Relaxed structures from a DFT study of N on O's site in amorphous InGaZnO4 (cooled at 270 K/ps)

They can include metastable forms and reference structures, such as a clean host or a free molecule. Learned potentials proposed many of the starting structures, and made any amorphous part.

A periodic cell (Ga24In24NO95Zn24, charge +1), relaxed in r2SCAN:
168
Lattice="13.0094 0 0 0 13.0094 0 0 0 13.0094" pbc="T T T"
Zn 0.562 6.567 0.028
Ga 3.715 0.798 0.055
O 7.282 2.777 0.138
O 6.795 10.243 0.083
O 8.865 8.007 0.268
Ga 8.191 11.415 0.326
O 3.261 2.554 0.504
O 11.899 3.626 0.593
O 3.299 6.066 0.611
Zn 3.777 8.165 0.629
O 12.752 9.953 0.719
O 8.257 0.14 0.796
In 5.375 5.706 0.835
O 11.624 12.478 0.919
Zn 10.648 7.401 1.23
O 7.449 5.519 1.277
O 5.572 7.703 1.496
In 7.364 8.946 1.647
O 4.11 12.918 1.598
O 8.968 10.459 1.716
In 11.038 10.636 1.809
O 1.301 12.155 1.872
Ga 10.902 4.194 1.958
O 0.866 6.944 1.977
In 7.305 3.459 2.193
O 5.087 4.106 2.243
O 10.121 5.826 2.156
Zn 0.425 8.839 2.158
O 3.554 9.248 2.198
O 9.493 3.022 2.424
O 1.159 1.927 2.547
In 3.139 2.887 2.498
Zn 2.598 6.064 2.475
In 2.956 11.183 2.469
O 11.299 8.636 2.591
Zn 7.974 0.23 2.725
In 12.793 0.266 2.746
O 6.761 1.734 3.116
Zn 8.54 6.088 3.155
O 6.621 11.952 3.209
In 5.194 0.418 3.322
Ga 4.815 8.348 3.317
O 2.05 4.415 3.449
O 12.139 4.411 3.443
Zn 0.139 6.188 3.622
O 6.554 8.935 3.561
O 1.249 9.92 3.565
O 11.463 11.596 3.616
Ga 0.42 3.121 3.705
O 4.128 6.618 3.658
Zn 5.441 5.101 3.935
O 11.854 1.734 4
Ga 10.041 2.126 3.955
O 7.383 4.802 3.989
O 9.292 0.476 4.09
O 3.717 1.801 4.233
O 3.792 11.998 4.198
O 9.006 7.699 4.276
Ga 10.811 8.206 4.335
Zn 6.98 10.593 4.42
O 0.664 12.804 4.739
Zn 2.438 0.404 4.847
O 11.731 6.668 4.834
Ga 2.131 8.899 4.829
Ga 10.111 12.044 4.849
O 1.47 7.208 4.934
O 3.999 9.068 4.994
Zn 10.836 5.008 5.18
O 8.805 10.818 5.235
In 12.923 10.912 5.168
O 9.8 3.301 5.331
O 1.077 2.607 5.407
Zn 3.16 6.196 5.42
O 11.815 9.24 5.459
O 4.628 4.537 5.572
Zn 8.062 4.111 5.749
Zn 12.51 0.965 5.827
In 3.111 3.197 5.761
Ga 8.27 7.276 5.933
In 3.969 11.044 6.038
O 1.668 10.134 6.203
O 6.501 6.929 6.293
O 11.287 12.365 6.25
O 9.178 5.742 6.361
Zn 12.785 7.646 6.361
O 6.246 10.355 6.383
O 2.086 4.926 6.608
O 3.011 12.809 6.629
O 11.658 4.526 6.942
Ga 8.11 10.389 6.877
O 6.898 3.467 7.119
O 4.04 6.792 7.13
In 5.224 8.488 7.095
Zn 10.49 2.878 7.246
In 0.493 3.704 7.171
O 8.406 8.609 7.25
In 5.684 5.173 7.325
O 12.356 1.958 7.494
O 11.324 7.606 7.632
O 9.419 1.401 7.739
O 2.75 2.321 7.782
O 3.781 9.938 7.772
O 1.161 7.826 7.869
Zn 10.223 12.7 7.888
Ga 1.729 9.569 8.038
In 10.522 5.807 8.145
Ga 2.635 0.501 8.231
O 8.854 11.33 8.236
In 2.419 6.261 8.323
O 12.964 10.326 8.444
In 7.845 2.365 8.64
O 9.407 4.023 8.837
O 4.278 4.667 8.942
Zn 11.748 8.853 8.908
O 1.298 4.485 9.071
In 7.718 7.818 9.055
Ga 2.942 3.467 9.206
O 6.893 5.795 9.154
O 1.077 0.227 9.272
Zn 12.199 1.514 9.338
O 5.662 8.247 9.316
O 3.903 12.833 9.353
Zn 3.994 10.829 9.526
Ga 12.957 11.738 9.57
O 11.346 12.771 9.593
N 7.08 0.592 9.694
O 9.342 6.731 9.685
O 2.3 9.881 9.839
O 11.85 5.802 9.969
In 7.88 11.511 10.033
Ga 8.375 4.917 10.09
In 5.161 6.18 10.339
O 3.139 6.785 10.251
Ga 5.369 0.147 10.378
O 7.253 3.39 10.461
Ga 0.088 4.615 10.505
O 7.932 9.397 10.461
O 5.713 11.248 10.492
O 12.283 2.972 10.575
O 11.052 8.653 10.75
O 2.655 2.72 10.812
Ga 2.582 8.419 10.939
O 7.818 0.436 11.059
Zn 1.564 1.143 11.066
Ga 10.716 6.67 11.118
O 12.679 11.16 11.31
In 6.001 9.224 11.399
Zn 9.441 9.232 11.68
O 5.105 1.301 11.819
Ga 6.037 2.974 11.779
O 9.22 5.41 11.758
O 9.358 11.243 11.826
In 11.009 12.611 11.803
O 6.466 6.974 11.898
O 4.046 8.938 11.946
O 4.99 4.524 11.952
O 1.022 4.99 12.023
Zn 12.559 9.114 11.958
O 12.878 0.884 12.056
O 10.176 1.539 12.061
O 1.219 8.165 12.086
O 2.48 12.816 12.15
Ga 11.809 2.427 12.307
In 2.884 4.239 12.342
Ga 8.42 1.478 12.548
O 11.655 6.983 12.697
Ga 8.058 6.387 12.764
In 0.672 11.959 12.98

A periodic cell (Ga24In24NO95Zn24, charge +1), relaxed in HSE06:
168
Lattice="13.0094 0 0 0 13.0094 0 0 0 13.0094" pbc="T T T"
Zn 0.561 6.57 0.013
Ga 3.717 0.808 0.069
O 7.289 2.767 0.134
O 6.803 10.248 0.061
O 8.843 8.002 0.267
Ga 8.2 11.417 0.313
O 3.248 2.558 0.523
O 11.871 3.613 0.591
O 3.306 6.06 0.603
Zn 3.81 8.181 0.614
O 12.735 9.956 0.72
O 8.243 0.134 0.796
In 5.36 5.691 0.852
O 11.633 12.475 0.925
Zn 10.632 7.391 1.227
O 7.425 5.501 1.253
O 5.58 7.691 1.48
In 7.352 8.954 1.614
O 4.109 12.926 1.61
O 8.977 10.45 1.685
In 11.038 10.64 1.812
O 1.296 12.133 1.881
Ga 10.895 4.188 1.962
O 0.864 6.943 1.971
In 7.304 3.459 2.185
O 5.077 4.101 2.248
O 10.108 5.816 2.157
Zn 0.41 8.835 2.155
O 3.581 9.276 2.179
O 9.488 3.024 2.441
In 3.121 2.89 2.511
Zn 2.602 6.073 2.464
In 2.966 11.192 2.469
O 1.158 1.912 2.565
O 11.281 8.638 2.587
Zn 7.957 0.242 2.731
In 12.803 0.255 2.761
O 6.737 1.744 3.098
Zn 8.541 6.083 3.172
In 5.183 0.43 3.33
Ga 4.817 8.355 3.305
O 6.607 11.981 3.256
O 2.031 4.42 3.422
O 12.132 4.393 3.445
O 6.556 8.948 3.517
Zn 0.152 6.166 3.618
O 4.14 6.624 3.647
O 1.252 9.905 3.563
O 11.461 11.592 3.617
Ga 0.416 3.11 3.712
Zn 5.434 5.081 3.94
O 11.857 1.721 4.002
Ga 10.047 2.123 3.96
O 7.381 4.791 3.982
O 9.301 0.474 4.078
O 3.709 1.811 4.239
O 3.781 12.002 4.199
O 9.013 7.686 4.302
Ga 10.816 8.196 4.33
Zn 6.986 10.585 4.416
O 11.744 6.666 4.824
Ga 2.134 8.892 4.827
Ga 10.108 12.044 4.848
O 0.657 12.791 4.753
Zn 2.435 0.4 4.865
O 1.489 7.2 4.923
O 3.997 9.076 4.975
In 12.932 10.893 5.14
Zn 10.845 5.009 5.199
O 8.802 10.824 5.244
O 9.807 3.289 5.342
O 1.091 2.62 5.412
Zn 3.17 6.194 5.418
O 11.816 9.24 5.448
O 4.625 4.531 5.584
Zn 8.068 4.106 5.749
Zn 12.493 0.95 5.836
In 3.12 3.19 5.783
Ga 8.283 7.271 5.96
In 3.967 11.034 6.024
O 1.659 10.123 6.199
O 6.517 6.928 6.329
O 11.266 12.37 6.252
O 9.189 5.737 6.367
Zn 12.78 7.646 6.36
O 6.246 10.335 6.379
O 2.097 4.913 6.62
O 3.024 12.794 6.638
Ga 8.103 10.386 6.877
O 11.668 4.537 6.957
O 6.9 3.477 7.132
O 4.048 6.795 7.125
In 5.23 8.485 7.109
In 0.492 3.713 7.162
Zn 10.485 2.888 7.26
In 5.684 5.175 7.332
O 8.41 8.612 7.266
O 12.361 1.974 7.492
O 11.335 7.595 7.644
O 3.789 9.937 7.749
O 9.417 1.415 7.78
O 2.783 2.315 7.788
O 1.18 7.816 7.853
Zn 10.207 12.705 7.895
Ga 1.726 9.56 8.031
Ga 2.65 0.499 8.233
In 10.526 5.808 8.157
O 8.817 11.348 8.234
In 2.432 6.261 8.314
O 12.973 10.319 8.469
In 7.833 2.369 8.648
O 9.4 4.037 8.836
O 4.278 4.673 8.943
Zn 11.737 8.854 8.914
O 1.298 4.485 9.063
In 7.718 7.82 9.063
Ga 2.942 3.474 9.203
O 6.885 5.806 9.164
O 1.09 0.225 9.271
Zn 12.204 1.511 9.332
O 5.676 8.259 9.302
O 3.908 12.838 9.362
Zn 4.004 10.834 9.501
Ga 12.967 11.741 9.577
O 11.359 12.766 9.595
N 7.079 0.609 9.72
O 9.342 6.738 9.678
O 2.319 9.872 9.816
O 11.839 5.783 9.982
In 7.867 11.523 10.029
Ga 8.368 4.924 10.084
O 3.157 6.8 10.225
In 5.161 6.183 10.341
Ga 5.368 0.154 10.385
O 7.926 9.412 10.449
O 7.247 3.399 10.458
Ga 0.094 4.609 10.504
O 5.721 11.256 10.484
O 12.291 2.966 10.58
O 2.654 2.732 10.809
O 11.047 8.649 10.761
Ga 2.589 8.422 10.927
O 7.812 0.446 11.047
Zn 1.569 1.143 11.072
Ga 10.712 6.664 11.122
O 12.692 11.176 11.321
In 6.004 9.231 11.381
O 9.199 5.433 11.746
Zn 9.431 9.24 11.668
O 5.101 1.308 11.825
Ga 6.044 2.979 11.783
O 9.36 11.258 11.813
In 11.02 12.607 11.802
O 6.462 6.993 11.869
O 4.055 8.943 11.925
O 4.99 4.523 11.96
O 1.04 4.988 12.012
Zn 12.565 9.122 11.959
O 12.872 0.883 12.056
O 10.175 1.518 12.067
O 1.218 8.162 12.056
O 2.47 12.831 12.181
Ga 11.799 2.421 12.303
In 2.888 4.229 12.348
Ga 8.419 1.464 12.549
O 11.646 6.978 12.698
Ga 8.03 6.392 12.756
In 0.663 11.977 12.994

A periodic cell (Ga24In24NO95Zn24, net moment 1 μB), relaxed in r2SCAN:
168
Lattice="13.0094 0 0 0 13.0094 0 0 0 13.0094" pbc="T T T"
Ga 3.746 0.793 0.036
O 7.327 2.589 0.126
O 6.83 10.231 0.067
O 8.869 7.949 0.241
Ga 8.212 11.444 0.365
O 3.295 2.545 0.503
O 11.866 3.574 0.625
O 3.269 6.024 0.584
Zn 3.799 8.139 0.603
O 12.775 10.048 0.725
In 5.343 5.641 0.815
O 11.719 12.598 0.992
O 8.456 0.067 1.221
O 7.421 5.417 1.161
Zn 10.65 7.408 1.203
O 5.551 7.614 1.473
In 7.322 8.809 1.518
O 4.238 12.86 1.528
In 10.905 10.713 1.699
O 1.402 12.295 1.876
Ga 10.883 4.208 1.962
O 0.858 6.983 1.959
O 8.704 10.444 2.047
In 7.312 3.456 2.15
O 10.079 5.835 2.128
Zn 0.379 8.883 2.125
O 3.594 9.244 2.158
O 5.048 4.108 2.257
In 2.96 11.163 2.419
O 1.117 2.014 2.532
In 3.087 2.941 2.484
O 9.479 3.043 2.477
Zn 2.592 6.11 2.465
O 11.24 8.71 2.518
In 12.794 0.315 2.735
Zn 7.907 0.308 3.036
O 6.677 1.818 3.144
Zn 8.559 6.119 3.19
In 5.127 0.462 3.331
Ga 4.814 8.381 3.34
O 2.025 4.473 3.473
O 12.105 4.46 3.455
O 6.554 8.959 3.468
O 1.263 9.945 3.518
Zn 0.155 6.24 3.621
O 11.42 11.633 3.568
Ga 0.381 3.163 3.732
O 4.109 6.651 3.667
Zn 7.553 10.56 3.797
O 7.363 4.847 3.943
Zn 5.413 5.121 3.926
O 6.589 12.159 3.865
O 11.851 1.776 4.025
Ga 10.054 2.166 4.001
O 3.728 12.003 4.145
O 3.649 1.83 4.21
O 8.973 7.755 4.257
Ga 10.774 8.285 4.275
O 9.274 0.568 4.36
O 0.628 12.854 4.744
Zn 2.426 0.368 4.836
O 11.714 6.754 4.774
Ga 2.141 8.966 4.83
O 1.469 7.266 4.934
Ga 10.154 12.062 4.869
O 4.006 9.118 4.979
In 12.919 10.937 5.091
Zn 10.86 5.081 5.164
O 8.907 10.755 5.194
O 1.036 2.649 5.427
O 9.791 3.351 5.374
Zn 3.132 6.232 5.434
O 11.768 9.304 5.405
O 4.603 4.568 5.571
In 3.073 3.232 5.74
Zn 8.053 4.22 5.703
Zn 12.508 1.01 5.875
Ga 8.236 7.344 5.927
In 4.236 11.119 5.972
O 1.543 10.117 6.18
O 9.184 5.819 6.308
O 6.468 6.965 6.266
Zn 12.769 7.738 6.321
O 11.302 12.397 6.281
O 2.061 4.954 6.63
O 6.162 10.365 6.598
O 3.129 12.825 6.575
Ga 8.007 10.441 6.76
O 11.694 4.623 6.914
O 6.914 3.521 7.062
Zn 10.479 2.987 7.204
In 0.48 3.699 7.225
O 4.015 6.818 7.165
In 5.186 8.518 7.154
O 8.372 8.676 7.228
In 5.668 5.215 7.314
O 12.297 2.003 7.54
O 11.309 7.702 7.599
O 2.726 2.339 7.745
O 3.689 9.999 7.69
O 1.119 7.856 7.889
Zn 10.221 12.649 7.878
Ga 1.71 9.613 8.008
Ga 2.6 0.498 8.146
In 10.534 5.902 8.106
O 8.724 11.451 8.1
O 9.674 1.5 8.195
In 2.367 6.285 8.336
O 12.962 10.375 8.466
In 7.83 2.433 8.582
O 9.392 4.133 8.738
O 4.306 4.658 8.945
Zn 11.816 8.87 8.926
O 1.292 4.479 9.102
O 6.903 5.869 9.118
In 7.757 7.95 9.086
O 1.088 0.208 9.191
Ga 2.954 3.467 9.184
N 6.841 0.657 9.315
Zn 11.471 1.674 9.321
O 5.697 8.325 9.338
O 3.797 12.861 9.349
Zn 3.931 10.864 9.455
Ga 12.932 11.823 9.555
O 9.355 6.815 9.676
O 11.252 12.719 9.653
O 2.303 9.856 9.825
O 11.868 5.833 9.925
In 7.731 11.721 9.885
Ga 8.377 4.978 10.031
O 3.157 6.782 10.247
Ga 5.281 0.21 10.297
In 5.184 6.206 10.335
O 7.282 3.408 10.41
O 5.629 11.299 10.412
Ga 0.032 4.581 10.507
O 8.015 9.611 10.454
O 12.092 3.007 10.575
O 2.667 2.696 10.78
O 11.121 8.654 10.764
Zn 1.527 1.113 10.95
Ga 2.598 8.424 10.935
Ga 10.751 6.695 11.098
In 6.016 9.338 11.35
O 12.746 11.213 11.307
O 9.238 5.397 11.689
Zn 9.49 9.255 11.681
O 8.133 12.62 11.736
O 5.15 1.306 11.778
Ga 6.127 2.951 11.767
O 6.519 7.023 11.826
O 5.036 4.491 11.943
O 4.08 8.921 11.929
In 11.006 12.538 11.864
O 12.886 0.909 12.018
O 1.002 4.946 12.013
Zn 12.621 9.231 11.953
O 10.149 1.464 12.075
O 1.223 8.166 12.075
O 2.495 12.857 12.12
Ga 11.773 2.39 12.322
In 2.885 4.2 12.299
Ga 8.06 6.344 12.701
O 11.652 6.896 12.704
O 9.942 10.858 12.684
Ga 8.47 1.192 12.773
Zn 0.57 6.563 13.008
In 0.697 12.045 13.005

A periodic cell (Ga24In24NO95Zn24, net moment 1 μB), relaxed in HSE06:
168
Lattice="13.0094 0 0 0 13.0094 0 0 0 13.0094" pbc="T T T"
Ga 3.745 0.809 0.05
O 6.834 10.234 0.047
In 0.697 12.053 0.012
O 7.331 2.577 0.115
O 8.845 7.944 0.248
Ga 8.212 11.451 0.356
O 3.277 2.554 0.52
O 11.838 3.566 0.625
O 3.275 6.016 0.575
Zn 3.846 8.161 0.592
O 12.759 10.049 0.725
In 5.323 5.619 0.835
O 11.734 12.595 1.008
O 7.387 5.375 1.11
O 8.452 0.068 1.21
Zn 10.628 7.395 1.203
O 5.568 7.597 1.45
In 7.31 8.827 1.495
O 4.227 12.882 1.546
In 10.903 10.716 1.697
O 1.396 12.259 1.89
Ga 10.875 4.204 1.97
O 0.857 6.985 1.955
O 8.704 10.447 2.027
In 7.321 3.456 2.138
O 10.06 5.824 2.136
Zn 0.369 8.883 2.121
O 3.63 9.273 2.142
O 5.03 4.099 2.267
In 2.978 11.172 2.43
In 3.073 2.939 2.498
O 9.478 3.043 2.493
Zn 2.597 6.115 2.451
O 11.223 8.712 2.513
O 1.119 1.996 2.55
In 12.805 0.302 2.748
Zn 7.905 0.326 3.026
O 6.666 1.828 3.121
Zn 8.577 6.124 3.24
In 5.128 0.474 3.336
Ga 4.816 8.388 3.337
O 2.005 4.476 3.446
O 6.554 8.963 3.435
O 12.1 4.442 3.46
O 1.273 9.929 3.518
Zn 0.172 6.219 3.618
O 11.418 11.623 3.572
Ga 0.379 3.15 3.738
O 4.123 6.656 3.654
Zn 7.548 10.568 3.785
O 6.586 12.171 3.839
O 7.365 4.84 3.933
Zn 5.41 5.1 3.93
O 11.858 1.764 4.029
Ga 10.064 2.163 4.008
O 3.646 1.835 4.219
O 3.739 12.006 4.153
O 9.286 0.563 4.338
O 8.984 7.757 4.291
Ga 10.784 8.281 4.271
O 11.728 6.755 4.763
Ga 2.144 8.956 4.833
O 0.626 12.838 4.756
Zn 2.43 0.357 4.854
O 1.488 7.254 4.925
Ga 10.152 12.059 4.87
O 4.002 9.125 4.963
In 12.931 10.917 5.06
Zn 10.877 5.083 5.18
O 8.887 10.774 5.2
O 1.049 2.659 5.432
O 9.798 3.343 5.382
Zn 3.143 6.225 5.43
O 11.768 9.307 5.397
O 4.601 4.56 5.582
Zn 8.06 4.216 5.703
In 3.084 3.219 5.763
Zn 12.494 0.994 5.883
Ga 8.251 7.347 5.96
In 4.241 11.108 5.968
O 1.526 10.097 6.179
O 9.196 5.817 6.308
O 6.485 6.965 6.301
Zn 12.766 7.741 6.322
O 11.277 12.407 6.287
O 2.075 4.937 6.641
O 6.156 10.355 6.585
O 3.137 12.806 6.588
Ga 7.998 10.445 6.765
O 11.702 4.634 6.928
O 6.919 3.531 7.074
Zn 10.474 2.998 7.217
In 0.479 3.707 7.215
O 4.025 6.818 7.157
In 5.192 8.515 7.168
O 8.37 8.687 7.247
In 5.667 5.217 7.32
O 12.296 2.019 7.537
O 11.316 7.693 7.607
O 3.69 9.99 7.671
O 2.756 2.33 7.752
O 1.139 7.841 7.875
Zn 10.202 12.66 7.89
Ga 1.706 9.599 8.004
In 10.54 5.903 8.117
O 8.695 11.466 8.105
Ga 2.614 0.493 8.152
O 9.665 1.513 8.217
In 2.384 6.282 8.326
O 12.968 10.365 8.491
In 7.822 2.437 8.588
O 9.386 4.146 8.734
O 4.301 4.663 8.942
Zn 11.792 8.876 8.931
O 1.288 4.478 9.091
O 6.891 5.874 9.125
In 7.757 7.952 9.098
O 1.099 0.202 9.193
Ga 2.949 3.473 9.181
N 6.833 0.666 9.318
Zn 11.479 1.67 9.323
O 5.712 8.342 9.321
Zn 3.936 10.865 9.435
O 3.803 12.861 9.358
Ga 12.941 11.823 9.561
O 9.352 6.821 9.661
O 11.264 12.715 9.659
O 2.318 9.845 9.807
O 11.853 5.818 9.937
In 7.719 11.729 9.887
Ga 8.368 4.986 10.021
O 3.175 6.797 10.222
Ga 5.28 0.21 10.309
In 5.183 6.206 10.336
O 7.28 3.413 10.406
O 8.011 9.621 10.448
O 5.633 11.303 10.404
Ga 0.036 4.578 10.505
O 12.101 3.004 10.584
O 2.658 2.711 10.778
O 11.108 8.651 10.773
Ga 2.602 8.424 10.926
Zn 1.53 1.111 10.958
Ga 10.742 6.691 11.102
In 6.019 9.344 11.333
O 12.762 11.228 11.319
O 9.215 5.425 11.674
Zn 9.482 9.271 11.683
O 8.105 12.62 11.731
O 5.141 1.315 11.78
Ga 6.131 2.959 11.768
O 6.523 7.051 11.784
O 5.032 4.49 11.946
O 4.087 8.928 11.909
In 11.032 12.54 11.873
O 12.881 0.909 12.029
O 1.014 4.948 12.001
O 1.217 8.165 12.046
Zn 12.622 9.238 11.95
O 10.153 1.442 12.077
O 2.486 12.873 12.151
Ga 11.764 2.387 12.322
In 2.884 4.193 12.306
Ga 8.028 6.351 12.69
O 11.639 6.893 12.705
O 9.946 10.88 12.677
Ga 8.468 1.181 12.761
Zn 0.562 6.569 12.995

A periodic cell (Ga24In24NO95Zn24, charge -1), relaxed in r2SCAN:
168
Lattice="13.0094 0 0 0 13.0094 0 0 0 13.0094" pbc="T T T"
Ga 3.764 0.784 0.005
In 0.664 12.069 0.004
O 7.324 2.57 0.106
O 6.841 10.226 0.077
O 8.864 7.93 0.237
Ga 8.246 11.415 0.367
O 3.292 2.532 0.5
O 11.89 3.565 0.642
O 3.285 6.026 0.578
Zn 3.826 8.137 0.616
O 12.801 10.052 0.734
In 5.368 5.644 0.771
O 11.701 12.605 1
O 8.416 0.054 1.214
O 7.443 5.402 1.165
Zn 10.644 7.41 1.196
O 5.559 7.6 1.501
In 7.328 8.797 1.521
O 4.231 12.86 1.523
In 10.926 10.702 1.711
O 1.382 12.287 1.892
Ga 10.893 4.206 1.964
O 0.873 6.982 1.959
In 7.309 3.447 2.135
O 10.094 5.834 2.135
Zn 0.401 8.882 2.128
O 8.71 10.431 2.065
O 5.053 4.12 2.241
O 3.604 9.252 2.163
In 2.955 11.169 2.418
O 1.12 2.011 2.538
In 3.093 2.934 2.478
O 9.483 3.045 2.479
Zn 2.612 6.104 2.454
O 11.254 8.701 2.515
In 12.788 0.318 2.747
Zn 7.902 0.302 3.035
O 6.672 1.814 3.136
Zn 8.561 6.103 3.182
In 5.123 0.458 3.326
Ga 4.817 8.384 3.354
O 2.033 4.472 3.464
O 12.115 4.464 3.459
O 6.555 8.965 3.473
O 1.269 9.948 3.529
Zn 0.168 6.245 3.622
O 11.424 11.636 3.578
Ga 0.389 3.166 3.734
O 4.107 6.656 3.679
Zn 7.555 10.563 3.801
O 7.364 4.837 3.943
Zn 5.416 5.122 3.916
O 6.583 12.161 3.88
O 11.851 1.782 4.031
Ga 10.053 2.172 4.008
O 3.65 1.829 4.211
O 8.973 7.752 4.242
O 3.728 12.001 4.153
O 9.276 0.568 4.349
Ga 10.775 8.282 4.271
O 11.723 6.759 4.771
Ga 2.149 8.977 4.846
O 0.628 12.864 4.765
Zn 2.43 0.364 4.85
O 1.473 7.275 4.942
Ga 10.154 12.065 4.876
O 4.012 9.129 4.992
In 12.919 10.944 5.104
Zn 10.864 5.087 5.162
O 8.907 10.76 5.197
O 1.042 2.655 5.429
O 9.797 3.358 5.378
Zn 3.139 6.236 5.439
O 11.765 9.308 5.397
O 4.609 4.566 5.567
In 3.08 3.231 5.747
Zn 8.058 4.22 5.715
Zn 12.496 1.023 5.89
Ga 8.223 7.341 5.911
In 4.275 11.138 5.987
O 6.454 6.964 6.242
O 1.533 10.117 6.194
O 9.19 5.829 6.291
Zn 12.776 7.747 6.321
O 11.301 12.406 6.285
O 2.067 4.957 6.628
O 6.181 10.351 6.595
O 3.144 12.829 6.589
Ga 8.029 10.438 6.778
O 11.707 4.656 6.904
O 6.938 3.535 7.086
Zn 10.435 3.032 7.243
In 0.474 3.709 7.223
O 4.019 6.822 7.169
In 5.187 8.523 7.172
O 8.365 8.66 7.219
In 5.682 5.213 7.313
O 12.275 2.031 7.539
O 11.317 7.725 7.597
O 2.723 2.338 7.744
O 3.694 10.021 7.704
O 1.132 7.858 7.889
Zn 10.205 12.666 7.883
Ga 1.713 9.617 8.022
In 10.542 5.927 8.105
O 8.815 11.363 8.13
Ga 2.586 0.494 8.155
O 9.664 1.51 8.204
In 2.374 6.284 8.342
O 12.963 10.383 8.478
In 7.73 2.295 8.592
O 9.443 4.164 8.72
O 4.304 4.657 8.937
Zn 11.806 8.886 8.937
N 6.753 0.565 9.122
O 1.295 4.482 9.1
O 6.916 5.886 9.107
In 7.766 7.969 9.095
O 1.036 0.23 9.163
Ga 2.954 3.463 9.184
Zn 11.448 1.692 9.324
O 5.697 8.314 9.349
Zn 3.904 10.897 9.488
O 3.673 12.88 9.461
Ga 12.904 11.838 9.561
O 9.367 6.842 9.681
O 11.233 12.735 9.663
O 2.3 9.842 9.837
In 7.693 11.822 9.824
O 11.892 5.856 9.924
Ga 8.38 4.949 9.997
Ga 5.295 0.269 10.174
In 5.197 6.199 10.333
O 3.164 6.775 10.253
O 7.273 3.425 10.383
O 7.997 9.635 10.449
O 5.593 11.309 10.425
Ga 0.036 4.586 10.508
O 12.087 3.02 10.582
O 2.648 2.695 10.777
O 11.128 8.659 10.774
Zn 1.539 1.084 10.936
Ga 2.605 8.413 10.946
Ga 10.753 6.695 11.094
In 6.006 9.4 11.331
O 12.717 11.222 11.313
O 5.138 1.298 11.745
Ga 6.129 2.923 11.732
O 9.246 5.382 11.663
Zn 9.475 9.262 11.651
O 8.312 12.559 11.725
O 5.029 4.466 11.928
O 6.494 6.963 11.872
O 4.091 8.907 11.937
In 10.937 12.53 11.855
O 12.884 0.908 12.01
O 1.009 4.947 12.015
Zn 12.627 9.252 11.953
O 10.157 1.487 12.104
O 1.216 8.164 12.072
O 2.47 12.849 12.148
Ga 11.786 2.388 12.328
In 2.89 4.189 12.299
Ga 8.074 6.317 12.689
O 11.648 6.875 12.706
O 9.985 10.793 12.728
Ga 8.467 1.171 12.756
Zn 0.567 6.564 13.006
